Relaxed surfaces of Sc3CdN (Pm-3m)

Miller indices refer to the conventional cell with roughly a = 4.5 Å. A slab's termination, or an adsorbate's site, needn't be the most stable one. Unless it was free, the lattice is the bulk crystal's, which may come from another functional.

A (100) slab (4 Cd, 4 N and 12 Sc atoms), relaxed in r2SCAN with the first 10 atoms held:
20
Lattice="4.4545 0 0 0 4.4545 0 0 0 30.4906" pbc="T T F"
Cd 0 0 11.904
Sc 2.227 2.227 11.904
Sc 2.227 0 14.132
Sc 0 2.227 14.132
N 2.227 2.227 14.132
Cd 0 0 16.359
Sc 2.227 2.227 16.359
Sc 2.227 0 18.586
Sc 0 2.227 18.586
N 2.227 2.227 18.586
Sc 2.227 2.227 7.549
Cd 0 0 7.684
Sc 2.227 0 9.711
Sc 0 2.227 9.711
N 2.227 2.227 9.672
Cd 0 0 20.82
Sc 2.227 2.227 20.823
N 2.227 2.227 22.992
Sc 2.227 0 23.068
Sc 0 2.227 23.068

A (210) slab (12 Cd, 12 N and 36 Sc atoms), relaxed in r2SCAN:
60
Lattice="8.9089 0 0 0 9.9605 0 0 0 26.8526" pbc="T T F"
Sc 2.187 0.91 7.659
Cd 8.907 5.826 7.675
Sc 8.744 8.925 8.398
Sc 2.415 4.078 8.532
N 2.299 9.06 8.474
Sc 4.586 9.103 8.499
Sc 6.568 3.853 8.574
N 6.666 8.857 8.668
Sc 2.295 7.04 9.342
Cd 0.06 2.029 9.392
Sc 6.586 6.929 9.434
Cd 4.387 2.017 9.452
Sc 6.739 0.094 10.395
N 6.637 4.92 10.423
N 2.257 5.007 10.42
Sc 8.906 4.966 10.36
Sc 2.18 9.915 10.501
Sc 4.448 4.981 10.608
Cd 4.453 7.973 11.429
Cd 8.902 7.962 11.403
Sc 2.202 3.011 11.468
Sc 6.702 2.997 11.509
N 2.223 1.001 12.446
Sc 4.459 0.98 12.397
N 6.687 1.001 12.445
Sc 2.165 6.023 12.389
Sc 6.739 5.965 12.423
Sc 0 1 12.501
Cd 0.001 3.993 13.399
Sc 6.686 8.951 13.369
Cd 4.455 3.976 13.453
Sc 2.231 8.978 13.484
Sc 2.284 2.004 14.429
N 2.233 6.967 14.407
Sc 4.454 6.969 14.352
N 6.677 6.967 14.407
Sc 6.619 1.946 14.464
Sc 0.004 6.989 14.456
Sc 2.248 4.971 15.343
Cd 4.448 0.007 15.45
Sc 6.657 4.957 15.384
Cd 8.907 9.956 15.423
Sc 8.902 2.987 16.245
N 2.182 3.048 16.43
N 6.711 2.962 16.433
Sc 6.634 8.014 16.352
Sc 4.452 3.003 16.492
Sc 2.285 7.874 16.457
Sc 2.132 1.039 17.419
Cd 8.842 5.952 17.4
Sc 6.75 0.929 17.511
Cd 4.515 5.939 17.46
N 2.212 9.071 18.185
Sc 6.869 3.89 18.321
Sc 2.114 4.116 18.278
Sc 0.131 8.826 18.354
N 6.753 8.868 18.378
Sc 4.289 9.004 18.455
Cd 4.453 2.143 19.178
Sc 6.641 7.059 19.194

A (110) slab (5 Cd, 5 N and 15 Sc atoms), relaxed in r2SCAN:
25
Lattice="4.4545 0 0 0 6.2995 0 0 0 30.6489" pbc="T T F"
Sc 2.227 1.806 7.828
N 2.227 0.122 9.023
Sc 0 6.238 9.017
Cd 0 3.022 9.151
Sc 2.227 4.616 10.429
Sc 2.227 1.451 10.763
N 2.227 3.148 12.179
Sc 0 3.167 12.176
Cd 0 6.268 12.178
Sc 2.227 4.756 13.712
Sc 2.227 1.614 13.795
N 2.227 0.008 15.324
Cd 0 3.17 15.324
Sc 0 6.296 15.324
Sc 2.227 1.614 16.854
Sc 2.227 4.756 16.936
N 2.227 3.148 18.47
Sc 0 3.167 18.473
Cd 0 6.268 18.471
Sc 2.227 1.451 19.886
Sc 2.227 4.616 20.22
Cd 0 3.022 21.498
N 2.227 0.122 21.626
Sc 0 6.238 21.632
Sc 2.227 1.806 22.821

A (310) slab (8 Cd, 8 N and 24 Sc atoms), relaxed in r2SCAN with the first 15 atoms held:
40
Lattice="4.4545 0 0 0 14.0862 0 0 0 25.4647" pbc="T T F"
Sc 0 4.226 10.972
N 2.227 4.226 10.972
Cd 0 11.269 10.972
Sc 2.227 2.113 11.676
Sc 2.227 9.156 11.676
Sc 0 0 12.38
N 2.227 0 12.38
Cd 0 7.043 12.38
Sc 2.227 4.93 13.084
Sc 2.227 11.973 13.084
Cd 0 2.817 13.789
Sc 0 9.86 13.789
N 2.227 9.86 13.789
Sc 2.227 0.704 14.493
Sc 2.227 7.747 14.493
Sc 2.227 0.488 7.486
Sc 2.227 7.631 7.577
Sc 0 12.597 8.212
N 2.227 12.667 8.192
Cd 0 5.758 8.378
Sc 2.227 3.644 8.912
Sc 2.227 10.59 8.886
Cd 0 1.426 9.443
N 2.227 8.475 9.513
Sc 0 8.491 9.578
Sc 2.227 6.364 10.339
Sc 2.227 13.382 10.297
Sc 0 5.648 15.178
N 2.227 5.643 15.223
Cd 0 12.686 15.171
Sc 2.227 3.509 15.997
Sc 2.227 10.506 15.995
N 2.227 1.384 16.515
Cd 0 8.415 16.482
Sc 0 1.421 16.641
Sc 2.227 6.471 17.214
Sc 2.227 13.41 17.309
Cd 0 4.487 17.886
N 2.227 11.436 17.864
Sc 0 11.259 17.981
